Relaxed surfaces of K2ZnGeO4 (Pca21)

Miller indices refer to the conventional cell with roughly a = 11.1 Å, b = 5.5 Å, c = 15.8 Å. A slab's termination, or an adsorbate's site, needn't be the most stable one. Unless it was free, the lattice is the bulk crystal's, which may come from another functional.

A (012) slab (24 Ge, 48 K, 96 O and 24 Zn atoms), relaxed in r2SCAN with the first 70 atoms held:
192
Lattice="11.0653 0 0 0 19.3458 0 0 0 28.9637" pbc="T T F"
K 8.1 1.674 12.123
K 8.498 11.347 12.123
K 5.743 6.307 12.31
K 10.855 15.98 12.31
K 0.211 6.275 12.357
K 5.322 15.948 12.357
K 2.568 1.335 12.613
K 2.965 11.008 12.613
O 8.892 5.154 12.788
O 7.706 14.827 12.788
O 5.231 8.889 12.962
O 0.301 18.562 12.962
O 5.699 0.549 13.068
O 10.899 10.221 13.068
K 8.458 8.031 13.179
K 8.14 17.704 13.179
O 2.157 4.296 13.251
O 3.376 13.969 13.251
K 5.343 3.098 13.525
K 10.876 3.146 13.456
K 0.189 12.771 13.525
K 5.722 12.819 13.456
K 2.926 7.693 13.668
K 2.607 17.365 13.668
O 9.292 0.474 14.441
O 4.437 5.51 14.445
O 7.306 10.147 14.441
O 1.095 15.183 14.445
Ge 8.464 4.876 14.472
O 10.764 7.79 14.547
Ge 5.632 9.589 14.531
Ge 8.134 14.549 14.472
O 5.834 17.463 14.547
Ge 10.966 19.262 14.531
O 7.689 3.309 14.673
Ge 0.099 9.505 14.653
O 8.909 12.982 14.673
Ge 5.434 19.178 14.653
Ge 2.932 4.656 14.789
Ge 2.601 14.329 14.789
O 0.931 1.293 14.921
O 4.602 10.966 14.921
O 7.469 6.2 15.058
O 9.129 15.873 15.058
O 1.773 9.616 15.208
O 3.76 19.289 15.208
O 9.97 4.853 15.393
O 6.628 14.526 15.393
Zn 8.179 1.619 15.549
Zn 8.419 11.292 15.549
O 3.359 3.175 15.639
O 2.173 12.848 15.639
Zn 5.635 6.417 15.7
Zn 10.963 16.09 15.7
O 6.464 0.679 15.806
O 1.936 5.668 15.825
Zn 0.103 6.346 15.802
O 5.366 8.355 15.758
O 10.134 10.352 15.806
O 3.596 15.341 15.825
Zn 5.43 16.019 15.802
O 0.166 18.028 15.758
Zn 2.646 1.381 15.891
Zn 2.886 11.054 15.891
K 8.498 8.205 16.654
K 8.1 17.878 16.654
K 5.743 3.165 16.84
K 10.855 12.838 16.84
K 0.211 3.132 16.887
K 5.322 12.805 16.887
K 10.503 0.057 8.089
K 6.095 9.73 8.089
O 8.592 8.674 8.237
K 0.123 9.069 8.194
O 8.006 18.347 8.237
K 5.41 18.742 8.194
K 2.546 4.587 8.305
K 2.986 14.26 8.305
O 0.45 2.514 8.397
O 5.083 12.187 8.397
O 5.088 3.622 8.493
O 0.444 13.294 8.493
K 7.802 1.998 8.581
K 8.796 11.671 8.581
O 2.045 7.326 8.653
O 3.488 16.999 8.653
K 10.467 5.955 8.918
K 6.131 15.628 8.918
K 5.614 6.121 8.961
K 10.984 15.794 8.961
K 2.596 1.18 9.364
K 2.937 10.853 9.364
O 4.448 8.585 9.758
O 1.084 18.258 9.758
Ge 8.479 8.149 9.9
Ge 8.119 17.822 9.9
O 5.713 1.284 9.999
Ge 11.049 3.017 10.002
O 9.336 3.488 10.043
O 10.885 10.957 9.999
Ge 5.549 12.69 10.002
O 7.262 13.161 10.043
Ge 5.249 3.002 10.107
O 7.883 6.479 10.06
Ge 2.913 7.711 10.114
Ge 0.284 12.675 10.107
O 8.715 16.151 10.06
Ge 2.619 17.384 10.114
O 0.894 4.471 10.462
O 4.638 14.144 10.462
O 10.088 8.062 10.654
O 6.51 17.735 10.654
O 7.455 9.284 10.773
O 9.142 18.957 10.773
O 3.709 3.003 10.965
Zn 8.198 4.765 10.991
O 3.45 6.259 10.977
O 1.824 12.676 10.965
Zn 8.4 14.438 10.991
O 2.082 15.932 10.977
O 6.43 3.886 11.1
O 10.168 13.559 11.1
O 0.339 1.746 11.176
O 2.018 8.786 11.217
Zn 5.555 9.492 11.16
O 5.193 11.419 11.176
O 3.515 18.459 11.217
Zn 11.043 19.165 11.16
Zn 0.185 9.506 11.29
Zn 5.348 19.179 11.29
Zn 2.635 4.549 11.395
Zn 2.897 14.222 11.395
K 3.008 7.881 16.988
K 2.524 17.554 16.988
O 8.935 2.054 17.306
O 7.663 11.727 17.306
O 5.377 5.684 17.537
O 0.155 15.356 17.537
O 10.609 6.98 17.618
O 5.989 16.653 17.618
K 8.441 4.963 17.653
K 8.157 14.636 17.653
O 2.214 1.051 17.788
O 3.319 10.724 17.788
K 0.246 9.58 18.175
K 5.731 9.628 18.165
K 5.287 19.252 18.175
K 10.867 19.301 18.165
K 2.917 4.672 18.356
K 2.616 14.345 18.356
O 4.447 2.357 18.947
O 1.086 12.029 18.947
O 7.689 0.201 19.034
Ge 8.447 1.779 18.981
O 7.281 7.174 18.985
O 8.909 9.874 19.034
Ge 8.151 11.452 18.981
O 9.316 16.847 18.985
Ge 5.676 6.458 19.104
Ge 10.922 16.131 19.104
O 10.669 4.642 19.212
Ge 11.056 6.365 19.219
O 5.929 14.315 19.212
Ge 5.542 16.038 19.219
Ge 2.914 1.547 19.337
Ge 2.619 11.22 19.337
O 1.69 6.687 19.447
O 4.5 7.719 19.355
O 3.843 16.36 19.447
O 1.033 17.392 19.355
O 7.429 3.121 19.455
O 9.169 12.793 19.455
Zn 8.672 8.196 19.776
Zn 7.925 17.869 19.776
Zn 5.602 3.464 19.866
Zn 10.996 13.137 19.866
O 9.882 1.714 19.987
Zn 0.142 3 20.013
O 6.716 11.387 19.987
Zn 5.39 12.673 20.013
O 1.965 2.793 20.098
Zn 2.795 8.083 20.056
O 3.568 12.466 20.098
Zn 2.737 17.756 20.056
O 3.341 0.138 20.267
O 2.192 9.811 20.267
O 5.644 5.253 20.383
O 10.012 7.087 20.44
O 10.954 14.926 20.383
O 6.585 16.76 20.44
K 8.342 5.064 21.074
K 8.256 14.737 21.074

A (100) slab (8 Ge, 16 K, 32 O and 8 Zn atoms), relaxed in r2SCAN with the first 20 atoms held:
64
Lattice="5.5134 0 0 0 15.8956 0 0 0 28.2855" pbc="T T F"
O 2.218 0.712 12.307
O 4.937 5.466 12.472
O 3.223 9.606 13.149
O 0.467 12.498 13.313
O 1.735 6.704 13.55
O 4.648 15.093 13.533
K 0.298 1.994 13.944
Zn 2.965 0.087 14.023
K 3.054 4.116 13.983
Ge 0.193 5.972 13.978
Zn 2.965 8.035 14.263
K 0.298 9.941 14.342
K 3.054 12.064 14.302
Ge 0.193 13.919 14.308
O 1.735 14.652 14.736
O 4.648 7.145 14.752
O 0.467 4.55 14.973
O 3.223 1.658 15.136
O 4.937 13.414 15.814
O 2.218 8.66 15.978
K 2.533 12.955 7.241
O 5.165 12.447 7.697
O 0.97 14.989 7.995
Ge 5.356 13.832 8.715
Zn 2.4 15.858 8.808
K 5.015 10.247 8.983
O 3.817 14.645 9.059
O 2.363 1.636 9.623
O 0.489 13.46 10.33
O 3.238 8.617 10.436
K 5.417 0.104 10.985
K 2.712 6.11 11.13
O 3.725 11.436 11.085
Ge 2.686 2.053 11.272
O 1.074 10.294 11.315
Ge 2.808 9.976 11.449
K 2.823 13.851 11.425
Zn 0.066 11.961 11.466
Zn 0.007 3.869 11.65
O 4.371 2.424 11.654
O 1.841 3.57 11.672
K 5.44 8.086 11.697
K 5.44 0.138 16.588
O 4.371 10.371 16.632
O 1.841 11.518 16.614
Zn 0.007 11.817 16.636
Ge 2.808 2.028 16.837
Zn 0.066 4.014 16.819
K 2.823 5.903 16.861
O 1.074 2.346 16.971
Ge 2.686 10.001 17.014
O 3.725 3.488 17.2
K 2.712 14.057 17.155
K 5.417 8.052 17.301
O 3.238 0.669 17.85
O 0.489 5.513 17.955
O 2.363 9.584 18.662
O 3.817 6.697 19.226
K 5.015 2.299 19.303
Zn 2.4 7.911 19.478
Ge 5.356 5.884 19.57
O 0.97 7.041 20.291
O 5.165 4.5 20.588
K 2.533 5.007 21.044

A (012) slab (24 Ge, 48 K, 96 O and 24 Zn atoms), relaxed in r2SCAN with the first 72 atoms held:
192
Lattice="11.0653 0 0 0 19.3458 0 0 0 29.1503" pbc="T T F"
K 8.498 8.205 12.123
K 8.1 17.878 12.123
K 5.743 3.165 12.31
K 10.855 12.838 12.31
K 0.211 3.132 12.357
K 5.322 12.805 12.357
K 2.965 7.865 12.613
K 2.568 17.538 12.613
O 8.892 2.011 12.788
O 7.706 11.684 12.788
O 5.231 5.746 12.962
O 0.301 15.419 12.962
O 10.899 7.079 13.068
O 5.699 16.752 13.068
K 8.458 4.889 13.179
K 8.14 14.562 13.179
O 2.157 1.153 13.251
O 3.376 10.826 13.251
K 10.876 0.003 13.456
K 0.189 9.628 13.525
K 5.722 9.676 13.456
K 5.343 19.301 13.525
K 2.926 4.55 13.668
K 2.607 14.223 13.668
O 4.437 2.367 14.445
O 7.306 7.005 14.441
O 1.095 12.04 14.445
O 9.292 16.678 14.441
Ge 8.464 1.734 14.472
O 10.764 4.647 14.547
Ge 5.632 6.447 14.531
Ge 8.134 11.407 14.472
O 5.834 14.32 14.547
Ge 10.966 16.12 14.531
O 7.689 0.167 14.673
Ge 0.099 6.362 14.653
O 8.909 9.839 14.673
Ge 5.434 16.035 14.653
Ge 2.932 1.514 14.789
Ge 2.601 11.187 14.789
O 4.602 7.823 14.921
O 0.931 17.496 14.921
O 7.469 3.058 15.058
O 9.129 12.73 15.058
O 1.773 6.473 15.208
O 3.76 16.146 15.208
O 9.97 1.71 15.393
O 6.628 11.383 15.393
Zn 8.419 8.149 15.549
Zn 8.179 17.822 15.549
O 3.359 0.033 15.639
O 2.173 9.706 15.639
Zn 5.635 3.274 15.7
Zn 10.963 12.947 15.7
O 1.936 2.525 15.825
Zn 0.103 3.203 15.802
O 5.366 5.212 15.758
O 10.134 7.209 15.806
O 3.596 12.198 15.825
Zn 5.43 12.876 15.802
O 0.166 14.885 15.758
O 6.464 16.882 15.806
Zn 2.886 7.911 15.891
Zn 2.646 17.584 15.891
K 8.498 5.062 16.654
K 8.1 14.735 16.654
K 5.743 0.022 16.84
K 10.855 9.695 16.84
K 5.322 9.663 16.887
K 0.211 19.335 16.887
K 2.965 4.723 17.143
K 2.568 14.395 17.143
K 10.536 16.201 8.029
K 0.101 6.049 8.181
K 5.42 15.548 8.172
K 2.632 1.537 8.338
O 8.72 5.18 8.304
K 3.057 11.102 8.251
O 8.03 15.277 8.276
O 5.086 9.267 8.424
O 0.424 18.638 8.423
O 0.611 10.146 8.525
K 7.786 18.224 8.55
O 5.212 0.725 8.596
K 5.838 3.397 8.57
K 7.882 7.851 8.62
O 3.491 13.858 8.711
O 1.993 4.157 8.754
K 10.53 2.899 8.907
K 6.153 12.4 8.919
K 10.979 12.575 8.986
K 3.129 7.67 9.235
K 2.607 17.383 9.371
O 4.444 5.35 9.831
O 1.078 15.097 9.786
Ge 8.109 14.688 9.917
O 5.614 17.526 9.913
Ge 8.48 4.917 10
O 10.676 7.847 10.034
O 8.673 13.008 10.038
Ge 11.03 19.197 10.007
O 9.315 0.308 10.067
Ge 0.247 9.504 10.091
Ge 5.529 9.586 10.068
Ge 5.272 19.277 10.133
Ge 2.872 4.595 10.197
O 7.258 9.973 10.172
Ge 2.62 14.241 10.165
O 7.734 3.332 10.302
O 0.877 1.304 10.452
O 4.637 11.031 10.59
O 6.492 14.622 10.661
O 10.059 4.866 10.822
O 7.499 6.157 10.782
O 9.126 15.763 10.873
Zn 8.167 1.583 10.991
O 1.763 9.464 11.029
Zn 8.43 11.274 10.965
O 3.709 19.253 10.961
Zn 5.579 6.329 11.087
O 10.228 10.522 11.093
O 2.118 12.822 11.097
Zn 11.031 16.028 11.14
O 3.254 3.218 11.246
O 1.995 5.777 11.203
O 5.169 8.257 11.178
Zn 5.328 16.081 11.236
O 0.321 17.95 11.222
O 6.478 0.596 11.252
Zn 0.148 6.393 11.253
O 3.499 15.355 11.255
Zn 2.609 1.424 11.378
Zn 2.835 11.028 11.369
O 7.678 8.625 17.333
O 8.908 18.077 17.39
K 8.457 1.883 17.634
O 5.39 2.548 17.61
K 8.13 11.469 17.62
O 0.173 12.262 17.592
O 10.653 3.857 17.656
O 5.951 13.543 17.678
O 3.296 7.6 17.823
K 5.226 16.128 17.922
O 2.409 17.151 17.855
K 0.263 6.495 18.104
K 5.723 6.537 18.095
K 10.937 16.238 18.058
K 2.907 1.547 18.305
K 2.61 11.173 18.255
Ge 8.155 8.347 19.002
O 1.083 8.924 18.998
O 9.236 13.663 18.994
O 7.325 4.022 19.063
O 8.941 6.785 19.075
Ge 10.884 13.012 19.143
Ge 8.424 18.001 19.076
Ge 5.689 3.371 19.15
O 4.589 18.405 19.221
O 10.69 1.533 19.258
Ge 0.031 3.262 19.256
Ge 5.493 12.992 19.292
O 4.537 4.649 19.415
Ge 2.624 8.115 19.368
O 5.997 11.311 19.433
O 7.481 16.54 19.421
Ge 2.956 17.721 19.427
O 7.472 0.066 19.495
O 1.738 3.553 19.514
O 9.158 9.698 19.498
O 3.772 13.259 19.498
O 0.899 14.349 19.46
Zn 7.949 14.761 19.726
Zn 8.716 5.102 19.786
Zn 5.63 0.435 19.874
Zn 10.987 10.036 19.892
O 6.708 8.291 19.996
Zn 5.4 9.592 20.039
O 9.89 17.912 20.041
Zn 0.131 19.23 20.024
Zn 2.815 4.987 20.114
O 3.577 9.395 20.082
Zn 2.617 14.606 20.125
O 1.969 18.999 20.059
O 2.225 6.719 20.337
O 10.916 11.829 20.438
O 5.624 2.181 20.457
O 10.059 3.999 20.474
O 6.42 13.927 20.495
O 3.253 16.329 20.475
K 8.223 11.629 21.041
K 8.353 2.061 21.051
K 5.644 16.372 21.362

A (101) slab (16 Ge, 32 K, 64 O and 16 Zn atoms), relaxed in r2SCAN with the first 68 atoms held:
128
Lattice="5.5134 0 0 0 19.3678 0 0 0 33.6981" pbc="T T F"
K 2.728 4.827 11.95
K 5.216 19.31 11.995
K 0.298 9.853 12.321
K 2.728 14.752 12.296
Zn 2.548 17.79 13.148
O 2.29 0.348 13.164
Zn 5.451 3.229 13.194
O 4.937 5.112 13.343
Zn 2.965 8.243 13.346
O 1.792 12.413 13.3
O 0.865 16.78 13.255
Zn 5.451 13.03 13.362
O 1.735 6.744 13.521
O 1.792 3.074 13.795
O 4.394 11.543 14.07
Ge 2.683 1.639 14.306
O 4.394 2.049 14.343
Ge 0.193 6.387 14.29
O 4.648 7.793 14.256
O 2.218 9.737 14.396
Ge 2.683 11.436 14.468
O 3.778 17.105 14.494
O 5.047 14.525 14.556
Ge 5.321 16.26 14.561
K 3.054 4.868 15.355
K 5.471 19.28 15.397
K 2.459 14.734 15.617
K 5.471 9.813 15.708
O 2.218 1.117 15.924
O 0.467 5.789 15.919
O 2.29 12.058 16.075
O 0.576 16.705 16.086
K 0.298 3.103 16.535
K 2.785 7.988 16.491
K 2.785 17.913 16.837
K 5.216 13.014 16.862
Zn 2.965 1.583 17.689
O 3.223 3.509 17.705
Zn 0.062 6.39 17.735
O 4.648 0.573 17.796
O 3.721 15.574 17.841
O 0.576 8.273 17.884
Zn 2.548 11.404 17.886
Zn 0.062 16.191 17.903
O 3.778 9.905 18.061
O 3.721 6.235 18.335
O 1.119 14.704 18.611
Ge 2.831 4.8 18.847
Ge 5.321 9.548 18.831
O 0.865 10.954 18.797
O 1.119 5.21 18.884
O 3.296 12.898 18.937
O 1.735 0.898 19.035
Ge 2.831 14.597 19.009
Ge 0.193 0.053 19.102
O 0.467 17.686 19.097
K 0.042 3.073 19.938
K 2.459 8.029 19.896
K 0.042 12.973 20.249
K 3.054 17.895 20.157
O 3.296 4.278 20.465
O 5.047 8.95 20.46
O 4.937 0.499 20.627
O 3.223 15.219 20.615
K 2.728 11.149 21.032
K 5.216 6.264 21.076
K 2.728 1.706 21.377
K 0.298 16.175 21.402
K 5.135 6.859 7.809
O 0.542 2.067 8.631
O 3.744 9.109 8.637
O 3.252 16.486 8.717
O 4.459 13.367 8.766
Zn 0.124 0.264 8.895
Zn 3.11 14.656 8.937
Zn 2.385 4.899 9.05
O 3.556 3.514 9.238
Zn 5.336 9.88 9.209
O 0.547 4.848 9.292
O 1.04 8.403 9.525
O 3.908 19.232 9.457
Ge 5.252 3.275 9.588
O 3.178 6.537 9.633
Ge 2.763 8.252 9.824
Ge 2.918 17.827 9.778
O 1.258 18.427 9.799
O 1.64 13.944 9.926
Ge 0.12 13.09 10.014
O 0.447 11.343 10.116
K 0.134 16.207 10.635
K 2.429 1.609 10.673
K 2.979 11.659 10.859
K 5.418 6.637 11.163
O 5.355 2.784 11.28
O 3.266 8.766 11.44
O 3.284 17.26 11.413
O 4.909 13.555 11.551
Zn 2.552 4.749 22.231
O 2.279 6.678 22.304
Zn 5.47 9.55 22.258
O 0.842 3.779 22.357
O 4.941 11.402 22.402
Zn 5.486 19.324 22.42
O 1.744 13.066 22.523
Zn 2.946 14.603 22.465
O 1.872 18.832 22.458
O 1.814 9.426 22.937
O 4.691 14.1 23.163
O 4.474 17.844 23.242
Ge 0.222 12.688 23.336
O 4.434 8.33 23.418
Ge 2.7 7.979 23.456
O 2.191 16.126 23.46
O 3.757 4.023 23.602
Ge 2.728 17.795 23.638
O 5.094 1.481 23.653
Ge 5.345 3.233 23.709
K 0.073 6.224 24.29
K 3.052 11.734 24.423
K 2.418 1.645 24.519
K 0.061 15.717 24.838
O 0.418 12.173 24.985
O 2.24 7.494 25.076
O 0.563 3.69 25.229
O 2.452 18.444 25.241
K 0.431 9.568 25.307
K 5.232 19.028 25.539
K 2.723 4.982 25.781

A (010) slab (16 Ge, 32 K, 64 O and 16 Zn atoms), relaxed in r2SCAN with the first 56 atoms held:
128
Lattice="11.0653 0 0 0 15.8956 0 0 0 27.2027" pbc="T T F"
O 4.602 7.235 11.733
O 0.931 15.183 11.733
O 7.306 6.289 11.806
O 9.292 14.237 11.806
K 8.458 3.832 11.975
K 8.14 11.779 11.975
Zn 8.419 7.861 12.063
Zn 8.179 15.809 12.063
K 5.743 1.92 12.243
Ge 5.632 5.882 12.198
K 10.855 9.867 12.243
Ge 10.966 13.83 12.198
K 0.211 1.92 12.301
Ge 0.099 5.882 12.346
K 5.322 9.867 12.301
Ge 5.434 13.83 12.346
Zn 2.886 7.861 12.481
Zn 2.646 15.809 12.481
K 2.926 3.832 12.569
K 2.607 11.779 12.569
O 1.773 6.289 12.738
O 3.76 14.237 12.738
O 10.134 7.235 12.811
O 6.464 15.183 12.811
O 10.764 4.413 13.236
O 5.834 12.36 13.236
O 8.892 1.244 13.293
O 7.706 9.192 13.293
O 5.366 5.567 13.909
O 0.166 13.515 13.909
O 2.157 0.803 14.163
O 3.376 8.751 14.163
O 4.437 2.482 14.452
O 1.095 10.429 14.452
O 7.469 3.397 14.562
O 9.129 11.345 14.562
K 8.498 5.954 14.731
K 8.1 13.902 14.731
Ge 8.464 1.976 14.836
Ge 8.134 9.924 14.836
Zn 5.635 3.942 14.966
K 5.722 7.923 14.987
Zn 10.963 11.889 14.966
K 10.876 15.871 14.987
Zn 0.103 3.942 15.091
K 0.189 7.923 15.071
Zn 5.43 11.889 15.091
K 5.343 15.871 15.071
Ge 2.932 1.976 15.222
Ge 2.601 9.924 15.222
K 2.965 5.954 15.327
K 2.568 13.902 15.327
O 1.936 3.397 15.495
O 3.596 11.345 15.495
O 9.97 2.482 15.605
O 6.628 10.429 15.605
K 0.201 1.064 7.884
K 5.332 9.012 7.884
O 8.616 0.812 8.025
O 7.982 8.76 8.025
K 5.642 0.106 8.799
O 2.513 0.489 8.785
K 10.956 8.054 8.799
O 3.02 8.437 8.785
O 4.562 2.379 9.052
O 0.971 10.327 9.052
O 7.655 3.522 9.194
O 8.943 11.47 9.194
Ge 8.472 1.922 9.332
K 8.129 6.252 9.29
Ge 8.126 9.87 9.332
K 8.469 14.199 9.29
Ge 3.005 1.852 9.723
Zn 5.852 3.522 9.685
Ge 2.528 9.8 9.723
Zn 10.746 11.47 9.685
O 1.991 3.338 9.762
O 3.542 11.286 9.762
O 10.089 2.405 9.925
K 3.05 6.016 9.869
O 6.509 10.353 9.925
K 2.482 13.964 9.869
Zn 0.206 3.848 9.962
Zn 5.327 11.796 9.962
O 7.573 1.063 10.596
O 10.924 5.595 10.584
O 9.025 9.011 10.596
O 5.673 13.543 10.584
O 5.218 4.463 11.22
O 0.315 12.411 11.22
O 3.244 1.434 11.427
O 2.288 9.381 11.427
O 7.604 0.91 15.97
O 8.994 8.858 15.97
O 10.769 5.601 16.092
O 5.829 13.548 16.092
O 4.966 4.653 16.671
O 0.566 12.601 16.671
O 3.342 1.328 16.844
O 2.191 9.276 16.844
O 7.161 6.535 16.885
O 9.437 14.483 16.885
Zn 8.704 7.477 17.251
Zn 7.894 15.425 17.251
Ge 5.748 5.848 17.732
Zn 2.916 7.736 17.674
Ge 10.85 13.796 17.732
Zn 2.617 15.684 17.674
K 5.914 2.332 17.751
Ge 0.1 5.79 17.81
O 4.738 7.348 17.753
K 10.684 10.28 17.751
Ge 5.433 13.738 17.81
O 0.795 15.296 17.753
K 10.787 1.93 17.933
O 1.801 6.27 17.872
K 5.811 9.877 17.933
O 3.731 14.218 17.872
K 2.79 3.912 18.161
K 2.743 11.859 18.161
O 10.132 7.15 18.393
O 6.466 15.098 18.393
O 10.948 4.357 18.748
O 5.65 12.305 18.748
O 6.159 5.022 19.178
O 10.439 12.969 19.178
K 8.639 5.263 19.776
K 7.959 13.21 19.776
